Relaxed structures from a DFT study of tmeda adsorbed on Ni/Si-terminated NiSi(111)

They can include metastable forms and reference structures, such as a clean host or a free molecule. Learned potentials proposed many of the starting structures, and made any amorphous part.

A slab (C6H16N2Ni42Si48), relaxed in rev-vdW-DF2 with the first 51 atoms held:
114
Lattice="12.2077 0 0 -3.6401 9.4845 0 0 0 25" pbc="T T F"
Si 10.925 0.632 6
Si 5.643 3.794 6
Si 0.36 6.955 6
Ni 10.224 2.833 6.214
Ni 4.942 5.995 6.214
Ni -0.341 9.156 6.214
Si 5.426 0.475 6.349
Si 0.144 3.637 6.349
Si 7.069 6.798 6.349
Si 1.746 1.488 6.425
Si 8.671 4.65 6.425
Si 3.389 7.811 6.425
Ni 3.874 2.291 6.56
Ni -1.409 5.453 6.56
Ni 5.516 8.614 6.56
Si 8.455 1.331 6.774
Si 3.172 4.492 6.774
Si -2.11 7.654 6.774
Ni 6.365 2.25 7.511
Ni 1.083 5.412 7.511
Ni 8.008 8.573 7.511
Ni -0.119 1.743 7.78
Ni 6.806 4.905 7.78
Ni 1.523 8.066 7.78
Si 9.998 2.662 8.517
Si 4.716 5.824 8.517
Si -0.567 8.985 8.517
Ni 2.372 1.702 8.731
Ni 9.297 4.863 8.731
Ni 4.015 8.025 8.731
Si 6.102 0.357 8.942
Si 4.499 2.505 8.866
Si 0.82 3.518 8.942
Si -0.783 5.667 8.866
Si 7.745 6.68 8.942
Si 6.142 8.828 8.866
Ni 8.229 1.16 9.077
Ni 2.947 4.321 9.077
Ni -2.336 7.483 9.077
Si 0.603 0.2 9.291
Si 7.528 3.361 9.291
Si 2.246 6.522 9.291
Ni 10.721 1.119 10.028
Ni 5.438 4.28 10.028
Ni 0.156 7.441 10.028
Ni 4.236 0.612 10.296
Ni -1.046 3.773 10.296
Ni 5.879 6.934 10.296
Si 2.147 1.531 11.033
Si 9.072 4.692 11.033
Si 3.789 7.854 11.033
Ni 6.733 0.557 11.21
Ni 8.363 6.874 11.223
Ni 1.419 3.736 11.261
Si 8.866 1.367 11.415
Si 3.57 4.506 11.414
Si -0.13 5.552 11.45
Si -1.714 7.678 11.412
Si 5.164 2.363 11.502
Si 6.798 8.692 11.491
Ni 0.373 0.01 11.582
Ni 7.303 3.167 11.569
Ni 2.021 6.34 11.576
Si -0.321 2.222 11.771
Si 6.597 5.387 11.804
Si 1.317 8.554 11.789
Ni 4.484 6.309 12.531
Ni -0.795 9.47 12.547
Ni 9.713 3.129 12.687
Ni 3.268 2.618 12.859
Ni -2.009 5.791 12.862
Ni 4.916 8.973 12.891
Si 6.515 0.343 13.566
Si 1.236 3.404 13.644
Ni 0.463 5.691 13.646
Si 8.168 6.619 13.61
Ni 5.66 2.55 13.743
Ni 7.372 8.85 13.705
Si 0.936 0.069 13.947
Si 7.767 3.267 13.896
Si 2.592 6.405 13.93
Ni -0.526 1.855 13.954
Si 4.175 4.427 14.029
Ni 6.373 5.068 14.008
Si -1.052 7.582 14.004
Ni 1.151 8.203 13.984
Si 9.491 1.17 14.145
Si -1.067 4.125 14.219
Si 5.808 7.261 14.248
Si 4.153 0.912 14.302
H 7.024 1.349 16.235
H 8.932 5.083 16.224
H 3.94 9.133 16.202
H 8.618 3.099 16.291
N -1.276 4.323 16.311
H 0.293 5.757 16.323
H -1.993 6.307 16.327
N 9.122 1.085 16.383
H -0.825 2.295 16.411
H 0.82 4.07 16.576
H 11.092 0.328 16.694
C 7.741 0.634 16.66
C 9.896 5.32 16.692
H 6.16 8.605 16.714
C 0.043 4.808 16.815
C 9.268 2.464 16.917
C 10.705 2.983 16.946
C 10.063 0.141 17.025
H 7.583 0.561 17.753
H 9.797 5.35 17.791
H 8.844 2.478 17.939
H -0.023 4.947 17.908
H -1.158 3.061 17.991
H 9.986 0.223 18.125

A slab (C6H16N2Ni42Si48), relaxed in rev-vdW-DF2 with the first 51 atoms held:
114
Lattice="12.2077 0 0 -3.6401 9.4845 0 0 0 25" pbc="T T F"
Si 10.925 0.632 6
Si 5.643 3.794 6
Si 0.36 6.955 6
Ni 10.224 2.833 6.214
Ni 4.942 5.995 6.214
Ni -0.341 9.156 6.214
Si 5.426 0.475 6.349
Si 0.144 3.637 6.349
Si 7.069 6.798 6.349
Si 1.746 1.488 6.425
Si 8.671 4.65 6.425
Si 3.389 7.811 6.425
Ni 3.874 2.291 6.56
Ni -1.409 5.453 6.56
Ni 5.516 8.614 6.56
Si 8.455 1.331 6.774
Si 3.172 4.492 6.774
Si -2.11 7.654 6.774
Ni 6.365 2.25 7.511
Ni 1.083 5.412 7.511
Ni 8.008 8.573 7.511
Ni -0.119 1.743 7.78
Ni 6.806 4.905 7.78
Ni 1.523 8.066 7.78
Si 9.998 2.662 8.517
Si 4.716 5.824 8.517
Si -0.567 8.985 8.517
Ni 2.372 1.702 8.731
Ni 9.297 4.863 8.731
Ni 4.015 8.025 8.731
Si 6.102 0.357 8.942
Si 4.499 2.505 8.866
Si 0.82 3.518 8.942
Si -0.783 5.667 8.866
Si 7.745 6.68 8.942
Si 6.142 8.828 8.866
Ni 8.229 1.16 9.077
Ni 2.947 4.321 9.077
Ni -2.336 7.483 9.077
Si 0.603 0.2 9.291
Si 7.528 3.361 9.291
Si 2.246 6.522 9.291
Ni 10.721 1.119 10.028
Ni 5.438 4.28 10.028
Ni 0.156 7.441 10.028
Ni 4.236 0.612 10.296
Ni -1.046 3.773 10.296
Ni 5.879 6.934 10.296
Si 2.147 1.531 11.033
Si 9.072 4.692 11.033
Si 3.789 7.854 11.033
Ni 6.73 0.56 11.23
Ni 8.369 6.873 11.212
Ni 1.414 3.728 11.284
Si 8.871 1.357 11.424
Si 3.567 4.5 11.411
Si -1.71 7.666 11.404
Si 5.169 2.37 11.482
Si -0.123 5.545 11.465
Si 6.816 8.686 11.484
Ni 0.377 0.005 11.578
Ni 7.308 3.168 11.577
Ni 2.019 6.33 11.582
Si -0.32 2.218 11.781
Si 6.605 5.385 11.796
Si 1.334 8.552 11.788
Ni 4.491 6.292 12.53
Ni -0.795 9.457 12.526
Ni 9.755 3.147 12.615
Ni 4.936 8.919 12.846
Ni 3.277 2.608 12.858
Ni -1.996 5.783 12.86
Si 6.577 0.289 13.632
Si 8.179 6.618 13.588
Ni 5.712 2.519 13.712
Si 1.276 3.425 13.728
Ni 0.449 5.658 13.695
Ni 7.368 8.839 13.717
Si 0.936 0.034 13.933
Si 7.829 3.213 13.93
Si 2.586 6.341 13.93
Si 9.5 1.208 14.002
Ni -0.504 1.854 13.975
Si 4.213 4.399 14.013
Ni 6.41 5.028 13.992
Si -1.036 7.573 13.986
Ni 1.17 8.167 13.982
Si 4.217 0.88 14.188
Si -1.109 4.097 14.266
Si 5.828 7.228 14.262
H 8.892 5.444 16.035
H -1.827 6.431 16.207
N -1.533 4.327 16.325
H 2.299 1.436 16.412
H 0.329 5.282 16.378
H 0.249 2.478 16.528
H 8.925 3.163 16.55
C 9.847 5.541 16.567
H 10.433 2.229 16.661
H 3.801 2.368 16.682
N 2.025 3.479 16.817
C 9.953 3.176 16.933
C 2.759 2.238 17.011
C -0.209 4.549 17.003
C 0.629 3.282 17.182
H 3.717 4.648 17.208
H 2.188 5.537 17.293
C 2.668 4.577 17.529
H 9.665 5.637 17.65
H 9.938 3.299 18.029
H -0.424 5.018 17.979
H 2.765 1.918 18.078
H 0.54 2.916 18.234
H 2.645 4.427 18.633

A slab (C6H16N2Ni42Si48), relaxed in rev-vdW-DF2 with the first 51 atoms held:
114
Lattice="12.2077 0 0 -3.6401 9.4845 0 0 0 25" pbc="T T F"
Si 10.925 0.632 6
Si 5.643 3.794 6
Si 0.36 6.955 6
Ni 10.224 2.833 6.214
Ni 4.942 5.995 6.214
Ni -0.341 9.156 6.214
Si 5.426 0.475 6.349
Si 0.144 3.637 6.349
Si 7.069 6.798 6.349
Si 1.746 1.488 6.425
Si 8.671 4.65 6.425
Si 3.389 7.811 6.425
Ni 3.874 2.291 6.56
Ni -1.409 5.453 6.56
Ni 5.516 8.614 6.56
Si 8.455 1.331 6.774
Si 3.172 4.492 6.774
Si -2.11 7.654 6.774
Ni 6.365 2.25 7.511
Ni 1.083 5.412 7.511
Ni 8.008 8.573 7.511
Ni -0.119 1.743 7.78
Ni 6.806 4.905 7.78
Ni 1.523 8.066 7.78
Si 9.998 2.662 8.517
Si 4.716 5.824 8.517
Si -0.567 8.985 8.517
Ni 2.372 1.702 8.731
Ni 9.297 4.863 8.731
Ni 4.015 8.025 8.731
Si 6.102 0.357 8.942
Si 4.499 2.505 8.866
Si 0.82 3.518 8.942
Si -0.783 5.667 8.866
Si 7.745 6.68 8.942
Si 6.142 8.828 8.866
Ni 8.229 1.16 9.077
Ni 2.947 4.321 9.077
Ni -2.336 7.483 9.077
Si 0.603 0.2 9.291
Si 7.528 3.361 9.291
Si 2.246 6.522 9.291
Ni 10.721 1.119 10.028
Ni 5.438 4.28 10.028
Ni 0.156 7.441 10.028
Ni 4.236 0.612 10.296
Ni -1.046 3.773 10.296
Ni 5.879 6.934 10.296
Si 2.147 1.531 11.033
Si 9.072 4.692 11.033
Si 3.789 7.854 11.033
Ni 1.438 3.715 11.226
Ni 8.375 6.88 11.225
Ni 6.697 0.57 11.269
Si 8.848 1.332 11.413
Si 3.567 4.519 11.399
Si -1.697 7.69 11.418
Si 5.157 2.387 11.456
Si -0.124 5.536 11.479
Si 6.805 8.684 11.504
Ni 0.377 0.002 11.567
Ni 7.301 3.176 11.583
Ni 2.016 6.336 11.582
Si -0.321 2.223 11.799
Si 6.608 5.395 11.792
Si 1.314 8.545 11.78
Ni 9.761 3.131 12.514
Ni 4.494 6.311 12.537
Ni -0.84 9.456 12.676
Ni 3.286 2.619 12.86
Ni -2.006 5.798 12.88
Ni 4.911 8.935 12.867
Si 1.264 3.441 13.615
Si 8.178 6.659 13.608
Si 6.52 0.236 13.66
Ni 5.746 2.514 13.67
Ni 0.454 5.681 13.694
Ni 7.308 8.86 13.745
Si 0.851 0.073 13.888
Si 7.872 3.207 13.942
Si 4.252 4.424 13.945
Si 2.584 6.396 13.945
Si 9.47 1.255 14.037
Ni -0.539 1.881 14.003
Ni 6.454 5.03 13.988
Ni 1.106 8.175 13.967
Si -1.093 7.491 14.127
Si -1.092 4.065 14.164
Si 4.218 0.959 14.251
Si 5.802 7.224 14.303
H 1.999 0.385 16.148
H 2.464 2.763 16.135
N 3.904 1.215 16.336
H 4.163 3.319 16.271
H 0.559 8.12 16.413
H -1.629 5.252 16.529
H 0.073 5.792 16.492
N -1.358 7.346 16.481
C 3.427 2.591 16.636
H 8.828 6.786 16.582
H -3.125 8.537 16.597
H 5.893 1.811 16.692
H 5.643 0.053 16.764
C 2.845 0.285 16.847
C -0.924 6.006 16.905
C 5.206 1.023 17.029
C -2.729 7.583 16.968
C -0.364 8.314 16.992
H 3.309 2.701 17.727
H 2.509 0.678 17.823
H -0.89 5.951 18.011
H 5.056 1.093 18.12
H -2.756 7.569 18.074
H -0.154 8.082 18.055

A slab (C6H16N2Ni42Si48), relaxed in rev-vdW-DF2 with the first 51 atoms held:
114
Lattice="12.2077 0 0 -3.6401 9.4845 0 0 0 25" pbc="T T F"
Si 10.925 0.632 6
Si 5.643 3.794 6
Si 0.36 6.955 6
Ni 10.224 2.833 6.214
Ni 4.942 5.995 6.214
Ni -0.341 9.156 6.214
Si 5.426 0.475 6.349
Si 0.144 3.637 6.349
Si 7.069 6.798 6.349
Si 1.746 1.488 6.425
Si 8.671 4.65 6.425
Si 3.389 7.811 6.425
Ni 3.874 2.291 6.56
Ni -1.409 5.453 6.56
Ni 5.516 8.614 6.56
Si 8.455 1.331 6.774
Si 3.172 4.492 6.774
Si -2.11 7.654 6.774
Ni 6.365 2.25 7.511
Ni 1.083 5.412 7.511
Ni 8.008 8.573 7.511
Ni -0.119 1.743 7.78
Ni 6.806 4.905 7.78
Ni 1.523 8.066 7.78
Si 9.998 2.662 8.517
Si 4.716 5.824 8.517
Si -0.567 8.985 8.517
Ni 2.372 1.702 8.731
Ni 9.297 4.863 8.731
Ni 4.015 8.025 8.731
Si 6.102 0.357 8.942
Si 4.499 2.505 8.866
Si 0.82 3.518 8.942
Si -0.783 5.667 8.866
Si 7.745 6.68 8.942
Si 6.142 8.828 8.866
Ni 8.229 1.16 9.077
Ni 2.947 4.321 9.077
Ni -2.336 7.483 9.077
Si 0.603 0.2 9.291
Si 7.528 3.361 9.291
Si 2.246 6.522 9.291
Ni 10.721 1.119 10.028
Ni 5.438 4.28 10.028
Ni 0.156 7.441 10.028
Ni 4.236 0.612 10.296
Ni -1.046 3.773 10.296
Ni 5.879 6.934 10.296
Si 2.147 1.531 11.033
Si 9.072 4.692 11.033
Si 3.789 7.854 11.033
Ni 1.444 3.712 11.231
Ni 8.375 6.881 11.227
Ni 6.701 0.567 11.267
Si 8.853 1.34 11.409
Si 3.574 4.505 11.414
Si -1.69 7.681 11.431
Si 5.159 2.384 11.461
Si -0.113 5.526 11.486
Si 6.809 8.686 11.489
Ni 0.379 0 11.563
Ni 7.306 3.171 11.577
Ni 2.021 6.325 11.573
Si -0.314 2.222 11.795
Si 6.612 5.392 11.791
Si 1.317 8.536 11.77
Ni 9.776 3.135 12.529
Ni 4.49 6.303 12.536
Ni -0.808 9.474 12.629
Ni 3.294 2.616 12.889
Ni -1.998 5.766 12.854
Ni 4.923 8.93 12.859
Si 6.538 0.233 13.646
Si 1.264 3.435 13.633
Si 8.192 6.625 13.625
Ni 5.762 2.507 13.668
Ni 0.453 5.672 13.711
Ni 7.332 8.841 13.724
Si 0.877 0.031 13.893
Si 7.884 3.217 13.929
Si 2.585 6.382 13.932
Si 9.492 1.248 14.004
Ni -0.516 1.867 13.99
Si 4.245 4.415 13.985
Ni 6.445 5.024 13.986
Si -1.076 7.53 14.021
Ni 1.12 8.172 13.958
Si -1.089 4.07 14.25
Si 4.237 0.948 14.271
Si 5.818 7.22 14.268
H 1.882 1.371 16.159
N 3.976 1.074 16.35
H 6.638 1.116 16.295
H 3.453 3.118 16.424
H 1.188 8.634 16.436
H -1.25 9.148 16.382
H 5.202 2.81 16.546
H 8.866 0.536 16.603
C 2.575 0.702 16.687
C 4.213 2.452 16.855
C 4.879 0.079 17.033
C 6.334 0.521 17.174
N 3.597 8.865 17.263
H 5.657 8.473 17.372
C 4.968 9.329 17.419
H 2.426 0.798 17.775
H 4.126 2.457 17.954
H 0.797 9.365 18.024
H 6.439 1.188 18.066
H 2.261 7.477 18.136
H 3.986 7.115 18.333
C 3.247 7.928 18.32
H 8.766 0.378 18.386
H 3.237 8.404 19.329

A slab (C6H16N2Ni42Si48), relaxed in rev-vdW-DF2 with the first 51 atoms held:
114
Lattice="12.2077 0 0 -3.6401 9.4845 0 0 0 25" pbc="T T F"
Si 10.925 0.632 6
Si 5.643 3.794 6
Si 0.36 6.955 6
Ni 10.224 2.833 6.214
Ni 4.942 5.995 6.214
Ni -0.341 9.156 6.214
Si 5.426 0.475 6.349
Si 0.144 3.637 6.349
Si 7.069 6.798 6.349
Si 1.746 1.488 6.425
Si 8.671 4.65 6.425
Si 3.389 7.811 6.425
Ni 3.874 2.291 6.56
Ni -1.409 5.453 6.56
Ni 5.516 8.614 6.56
Si 8.455 1.331 6.774
Si 3.172 4.492 6.774
Si -2.11 7.654 6.774
Ni 6.365 2.25 7.511
Ni 1.083 5.412 7.511
Ni 8.008 8.573 7.511
Ni -0.119 1.743 7.78
Ni 6.806 4.905 7.78
Ni 1.523 8.066 7.78
Si 9.998 2.662 8.517
Si 4.716 5.824 8.517
Si -0.567 8.985 8.517
Ni 2.372 1.702 8.731
Ni 9.297 4.863 8.731
Ni 4.015 8.025 8.731
Si 6.102 0.357 8.942
Si 4.499 2.505 8.866
Si 0.82 3.518 8.942
Si -0.783 5.667 8.866
Si 7.745 6.68 8.942
Si 6.142 8.828 8.866
Ni 8.229 1.16 9.077
Ni 2.947 4.321 9.077
Ni -2.336 7.483 9.077
Si 0.603 0.2 9.291
Si 7.528 3.361 9.291
Si 2.246 6.522 9.291
Ni 10.721 1.119 10.028
Ni 5.438 4.28 10.028
Ni 0.156 7.441 10.028
Ni 4.236 0.612 10.296
Ni -1.046 3.773 10.296
Ni 5.879 6.934 10.296
Si 2.147 1.531 11.033
Si 9.072 4.692 11.033
Si 3.789 7.854 11.033
Ni 1.444 3.715 11.217
Ni 8.375 6.882 11.224
Ni 6.701 0.567 11.275
Si 8.854 1.336 11.415
Si 3.577 4.503 11.411
Si -1.693 7.688 11.428
Si 5.161 2.384 11.453
Si -0.116 5.527 11.473
Si 6.815 8.686 11.497
Ni 0.385 0.008 11.581
Ni 7.307 3.17 11.578
Ni 2.022 6.32 11.563
Si -0.317 2.223 11.794
Si 6.618 5.393 11.79
Si 1.319 8.536 11.778
Ni 9.775 3.132 12.528
Ni 4.5 6.299 12.525
Ni -0.813 9.476 12.64
Ni -1.998 5.761 12.848
Ni 3.292 2.623 12.863
Ni 4.925 8.929 12.866
Si 1.257 3.447 13.597
Si 8.2 6.634 13.624
Si 6.542 0.254 13.661
Ni 5.752 2.513 13.662
Ni 0.453 5.671 13.692
Ni 7.342 8.848 13.731
Si 7.884 3.214 13.928
Si 2.591 6.357 13.904
Si 0.892 0.051 13.953
Si 9.49 1.246 14.025
Ni -0.519 1.871 13.989
Si 4.251 4.414 13.998
Ni 6.453 5.024 13.984
Si -1.078 7.527 13.991
Ni 1.133 8.177 13.973
Si 4.215 0.956 14.261
Si -1.094 4.07 14.252
Si 5.825 7.219 14.266
H 3.03 3.087 16.057
H 1.876 1.725 16.192
H 1.291 7.965 16.157
N 3.931 1.179 16.329
H 5.311 2.776 16.485
H -0.951 8.982 16.515
H 6.049 1.167 16.626
C 2.817 2.143 16.575
H -0.247 5.917 16.714
C 5.175 1.769 16.901
C -0.081 9.393 17.052
C 1.027 8.358 17.175
H 2.172 5.901 17.472
H -1.361 7.096 17.473
C -0.47 6.477 17.648
H 1.942 8.821 17.573
H 2.735 2.325 17.659
H 5.077 1.82 17.998
H 3.235 0.196 18.068
N 0.659 7.29 18.096
H -0.717 5.749 18.434
C 1.812 6.441 18.376
H 2.64 7.049 18.767
H 1.537 5.695 19.137
